Relaxed structures: Fm-3m NaCl(110) on Cm ScAl3N4(010) [wurtzite (11-20)]

5 cells of NaCl(110) on 2 of ScAl3N4(010), with [001] along [001]; the film is strained by +3.0% and +0.7% in the plane and −1.6% along its normal. The learned potential PET-MAD placed the film on the substrate, for up to three pairs of terminations. DFT then relaxed up to 6 Å on each side of the interface, with the rest of the substrate held and the rest of the film rigid, and the same atoms of each slab alone.

The interface (72 Al, 50 Cl, 96 N, 50 Na and 24 Sc atoms), relaxed in r2SCAN+rVV10:
292
Lattice="5.592 0 0 0.0007 20.2223 0 0 0 51.2" pbc="T T F"
Sc 2.716 4.989 6.808
Sc 2.717 15.1 6.808
N 4.553 9.406 6.889
N 4.553 19.517 6.889
N 4.642 4.471 7.092
N 4.642 14.582 7.092
N 2.857 1.934 7.174
N 2.779 6.927 7.169
N 2.858 12.045 7.174
N 2.779 17.038 7.169
Al 3.014 0.13 7.258
Al 4.407 7.66 7.293
Al 3.014 10.241 7.258
Al 4.408 17.771 7.293
Al 4.484 2.709 7.385
Al 4.484 12.82 7.385
N 1.727 4.414 8.503
Sc 0.026 10.06 8.484
N 1.728 14.525 8.503
Sc 0.026 20.172 8.484
Al 1.829 2.548 8.629
Al 5.574 5.096 8.581
N 0.002 7.06 8.636
Al 1.869 7.601 8.624
N 2.005 9.515 8.622
Al 1.83 12.659 8.629
Al 5.574 15.207 8.581
N 0.002 17.171 8.636
Al 1.869 17.712 8.624
N 2.005 19.626 8.622
N 0.006 2.033 8.68
N 0.006 12.145 8.68
Al 2.841 0.035 10.229
N 2.82 2.008 10.233
N 4.776 4.523 10.226
Sc 2.772 5.04 10.16
N 2.784 7.117 10.248
N 4.581 9.48 10.161
Al 2.841 10.146 10.229
N 2.82 12.119 10.233
N 4.776 14.634 10.226
Sc 2.773 15.152 10.16
N 2.784 17.228 10.248
N 4.581 19.592 10.161
Al 4.686 2.615 10.27
Al 4.636 7.603 10.254
Al 4.686 12.726 10.27
Al 4.636 17.714 10.254
Sc 0.001 -0.002 11.814
N 0.002 2.079 11.814
Al 1.863 2.544 11.814
N 1.758 4.414 11.814
Al 0.037 5.108 11.814
N 0.039 7.068 11.814
Al 1.907 7.681 11.814
N 1.998 9.583 11.814
Sc 0.002 10.11 11.814
N 0.003 12.19 11.814
Al 1.863 12.656 11.814
N 1.758 14.525 11.814
Al 0.037 15.219 11.814
N 0.04 17.179 11.814
Al 1.907 17.792 11.814
N 1.998 19.694 11.814
Al 2.833 0.052 13.415
N 2.835 2.012 13.415
Al 4.702 2.625 13.415
N 4.794 4.527 13.415
Sc 2.797 5.054 13.415
N 2.799 7.134 13.415
Al 4.659 7.6 13.415
N 4.554 9.47 13.415
Al 2.833 10.163 13.415
N 2.835 12.123 13.415
Al 4.703 12.736 13.415
N 4.794 14.639 13.415
Sc 2.798 15.165 13.415
N 2.799 17.245 13.415
Al 4.659 17.711 13.415
N 4.555 19.581 13.415
Sc 0.001 -0.002 15.016
N 0.002 2.079 15.016
Al 1.863 2.544 15.016
N 1.758 4.414 15.016
Al 0.037 5.108 15.016
N 0.039 7.068 15.016
Al 1.907 7.681 15.016
N 1.998 9.583 15.016
Sc 0.002 10.11 15.016
N 0.003 12.19 15.016
Al 1.863 12.656 15.016
N 1.758 14.525 15.016
Al 0.037 15.219 15.016
N 0.04 17.179 15.016
Al 1.907 17.792 15.016
N 1.998 19.694 15.016
Al 2.833 0.052 16.617
N 2.835 2.012 16.617
Al 4.702 2.625 16.617
N 4.794 4.527 16.617
Sc 2.797 5.054 16.617
N 2.799 7.134 16.617
Al 4.659 7.6 16.617
N 4.554 9.47 16.617
Al 2.833 10.163 16.617
N 2.835 12.123 16.617
Al 4.703 12.736 16.617
N 4.794 14.639 16.617
Sc 2.798 15.165 16.617
N 2.799 17.245 16.617
Al 4.659 17.711 16.617
N 4.555 19.581 16.617
Sc 0.001 -0.002 18.217
N 0.002 2.079 18.217
Al 1.863 2.544 18.217
N 1.758 4.414 18.217
Al 0.037 5.108 18.217
N 0.039 7.068 18.217
Al 1.907 7.681 18.217
N 1.998 9.583 18.217
Sc 0.002 10.11 18.217
N 0.003 12.19 18.217
Al 1.863 12.656 18.217
N 1.758 14.525 18.217
Al 0.037 15.219 18.217
N 0.04 17.179 18.217
Al 1.907 17.792 18.217
N 1.998 19.694 18.217
Al 2.828 0.047 19.816
N 2.824 2.012 19.798
Al 4.686 2.622 19.786
N 4.781 4.527 19.815
Sc 2.786 5.049 19.849
N 2.809 7.122 19.799
Al 4.665 7.612 19.815
Al 2.84 10.164 19.826
N 2.832 12.134 19.822
Al 4.707 12.716 19.818
N 4.79 14.624 19.817
Sc 2.791 15.125 19.85
N 2.803 17.208 19.778
Al 4.648 17.713 19.79
N 4.559 19.589 19.838
N 4.58 9.489 19.857
N 5.565 2.057 21.348
Al 1.817 2.543 21.342
Al 1.879 17.759 21.317
Al 0.025 5.1 21.416
N 0.042 7.066 21.403
Al 1.92 7.666 21.384
N 2.007 9.575 21.416
N 0 12.163 21.403
Al 1.852 12.646 21.417
Al 0.023 15.201 21.413
N 0.017 17.166 21.367
N 1.966 19.659 21.391
N 1.763 4.415 21.492
Sc 5.591 10.081 21.52
N 1.76 14.528 21.496
Sc 5.567 20.207 21.481
N 2.777 1.96 22.931
N 2.788 17.187 22.912
Al 2.764 0.024 23.024
Al 4.626 2.529 22.952
N 4.758 4.431 23.005
N 2.837 7.059 22.961
Al 4.667 7.575 23.034
N 2.843 12.133 23.028
Al 4.712 12.681 23.032
N 4.763 14.6 23.028
Al 4.61 17.706 22.954
Al 2.801 10.149 23.065
N 4.486 19.556 23.078
Sc 2.79 4.994 23.167
N 4.536 9.447 23.163
Sc 2.775 15.118 23.16
Al 1.572 2.522 24.236
Al 1.671 17.898 24.174
N 5.539 1.813 24.377
Al 1.789 7.693 24.357
Al 0.111 15.348 24.435
N 0.051 17.163 24.417
Al 0.131 5.066 24.454
N 0.12 6.901 24.47
N 1.851 9.503 24.523
N 0.07 12.047 24.493
Al 1.755 12.723 24.469
N 1.857 19.648 24.577
N 1.721 4.236 24.755
Sc 5.551 10.083 24.815
N 1.686 14.543 24.799
Sc 5.428 20.118 24.787
Cl 2.73 7.076 26.499
Cl 2.776 12.223 26.607
Na 5.5 12.703 26.746
Na 5.508 7.076 26.811
Na 2.584 9.666 26.8
Cl 4.737 4.327 26.884
Na 1.979 4.213 27.021
Cl 4.63 15.338 26.957
Na 1.922 15.372 26.966
Na 2.112 19.831 26.983
Cl 4.792 19.837 27.261
Cl 5.37 9.752 27.426
Cl 1.83 1.811 28.754
Na 4.63 1.876 28.753
Na 4.605 17.613 28.796
Cl 1.807 17.691 28.786
Cl 1.342 5.739 29.241
Na 4.112 5.681 29.236
Cl 1.258 13.793 29.188
Na 4.013 13.8 29.223
Na 1.646 19.858 30.782
Na 1.522 3.621 30.941
Cl 4.319 3.619 30.939
Na 1.493 15.87 30.944
Cl 4.436 19.859 30.862
Na 1.433 7.7 31.041
Cl 4.229 7.741 30.954
Na 1.395 11.814 31.008
Cl 4.194 11.762 30.961
Cl 4.288 15.859 30.956
Cl 1.501 1.66 32.876
Na 4.297 1.66 32.876
Cl 1.501 5.704 32.876
Na 4.297 5.704 32.876
Cl 1.501 9.749 32.876
Na 4.297 9.749 32.876
Cl 1.501 13.793 32.876
Na 4.297 13.793 32.876
Cl 1.502 17.838 32.876
Na 4.298 17.838 32.876
Na 1.501 3.682 34.808
Cl 4.297 3.682 34.808
Na 1.501 7.726 34.808
Cl 4.297 7.726 34.808
Na 1.501 11.771 34.808
Cl 4.297 11.771 34.808
Na 1.501 15.815 34.808
Cl 4.297 15.815 34.808
Na 1.502 19.86 34.808
Cl 4.298 19.86 34.808
Cl 1.501 1.66 36.74
Na 4.297 1.66 36.74
Cl 1.501 5.704 36.74
Na 4.297 5.704 36.74
Cl 1.501 9.749 36.74
Na 4.297 9.749 36.74
Cl 1.501 13.793 36.74
Na 4.297 13.793 36.74
Cl 1.502 17.838 36.74
Na 4.298 17.838 36.74
Na 1.501 3.682 38.672
Cl 4.297 3.682 38.672
Na 1.501 7.726 38.672
Cl 4.297 7.726 38.672
Na 1.501 11.771 38.672
Cl 4.297 11.771 38.672
Na 1.501 15.815 38.672
Cl 4.297 15.815 38.672
Na 1.502 19.86 38.672
Cl 4.298 19.86 38.672
Cl 1.502 1.659 40.617
Na 4.295 1.66 40.571
Cl 1.502 5.704 40.617
Na 4.295 5.705 40.571
Cl 1.502 9.748 40.617
Na 4.295 9.749 40.571
Cl 1.502 13.793 40.617
Na 4.295 13.793 40.571
Cl 1.502 17.837 40.617
Na 4.295 17.838 40.571
Cl 4.299 3.683 42.518
Cl 4.299 7.727 42.518
Cl 4.299 11.772 42.518
Cl 4.3 15.816 42.518
Cl 4.3 19.861 42.518
Na 1.507 3.685 42.612
Na 1.507 7.729 42.612
Na 1.507 11.774 42.612
Na 1.507 15.818 42.612
Na 1.507 19.863 42.612
Na 4.298 1.658 44.279
Na 4.298 5.703 44.279
Na 4.298 9.747 44.279
Na 4.299 13.792 44.279
Na 4.299 17.836 44.279
Cl 1.504 1.66 44.479
Cl 1.504 5.705 44.479
Cl 1.505 9.749 44.479
Cl 1.505 13.793 44.479
Cl 1.505 17.838 44.479

The strained slab of Fm-3m NaCl(110) alone (50 Cl and 50 Na atoms), relaxed in r2SCAN+rVV10:
100
Lattice="5.592 0 0 0.0007 20.2223 0 0 0 30.72" pbc="T T F"
Cl 4.317 3.681 6.651
Cl 4.31 7.725 6.655
Cl 4.305 11.767 6.654
Cl 4.313 15.813 6.656
Cl 4.317 19.861 6.655
Na 1.523 3.678 6.849
Na 1.511 7.723 6.852
Na 1.502 11.769 6.852
Na 1.513 15.814 6.853
Na 1.522 19.86 6.851
Na 4.317 1.664 8.515
Na 4.313 5.705 8.511
Na 4.308 9.747 8.516
Na 4.31 13.793 8.515
Na 4.315 17.84 8.516
Cl 1.518 1.661 8.619
Cl 1.515 5.703 8.618
Cl 1.511 9.747 8.62
Cl 1.512 13.792 8.62
Cl 1.517 17.839 8.618
Cl 4.311 3.68 10.522
Cl 4.31 7.725 10.523
Cl 4.31 11.77 10.523
Cl 4.311 15.815 10.524
Cl 4.312 19.858 10.524
Na 1.511 3.681 10.568
Na 1.514 7.726 10.566
Na 1.515 11.771 10.567
Na 1.517 15.816 10.567
Na 1.515 19.858 10.564
Cl 1.514 1.658 12.466
Na 4.31 1.658 12.466
Cl 1.514 5.703 12.466
Na 4.31 5.703 12.466
Cl 1.514 9.747 12.466
Na 4.31 9.747 12.466
Cl 1.515 13.792 12.466
Na 4.311 13.792 12.466
Cl 1.515 17.836 12.466
Na 4.311 17.836 12.466
Na 1.514 3.681 14.397
Cl 4.31 3.681 14.397
Na 1.514 7.725 14.397
Cl 4.31 7.725 14.397
Na 1.514 11.77 14.397
Cl 4.311 11.77 14.397
Na 1.515 15.814 14.397
Cl 4.311 15.814 14.397
Na 1.515 19.858 14.397
Cl 4.311 19.858 14.397
Cl 1.514 1.658 16.329
Na 4.31 1.658 16.329
Cl 1.514 5.703 16.329
Na 4.31 5.703 16.329
Cl 1.514 9.747 16.329
Na 4.31 9.747 16.329
Cl 1.515 13.792 16.329
Na 4.311 13.792 16.329
Cl 1.515 17.836 16.329
Na 4.311 17.836 16.329
Na 1.514 3.681 18.261
Cl 4.31 3.681 18.261
Na 1.514 7.725 18.261
Cl 4.31 7.725 18.261
Na 1.514 11.77 18.261
Cl 4.311 11.77 18.261
Na 1.515 15.814 18.261
Cl 4.311 15.814 18.261
Na 1.515 19.858 18.261
Cl 4.311 19.858 18.261
Cl 1.515 1.658 20.207
Na 4.308 1.659 20.161
Cl 1.515 5.702 20.207
Na 4.308 5.703 20.161
Cl 1.515 9.747 20.207
Na 4.308 9.748 20.161
Cl 1.515 13.791 20.207
Na 4.308 13.792 20.161
Cl 1.515 17.836 20.207
Na 4.309 17.836 20.161
Cl 4.312 3.681 22.108
Cl 4.312 7.726 22.108
Cl 4.313 11.77 22.108
Cl 4.313 15.815 22.108
Cl 4.313 19.859 22.108
Na 1.52 3.683 22.202
Na 1.52 7.728 22.202
Na 1.52 11.772 22.202
Na 1.52 15.817 22.202
Na 1.52 19.861 22.202
Na 4.311 1.657 23.869
Na 4.311 5.701 23.869
Na 4.312 9.746 23.869
Na 4.312 13.79 23.869
Na 4.312 17.835 23.869
Cl 1.518 1.659 24.069
Cl 1.518 5.703 24.069
Cl 1.518 9.748 24.069
Cl 1.518 13.792 24.069
Cl 1.518 17.837 24.069
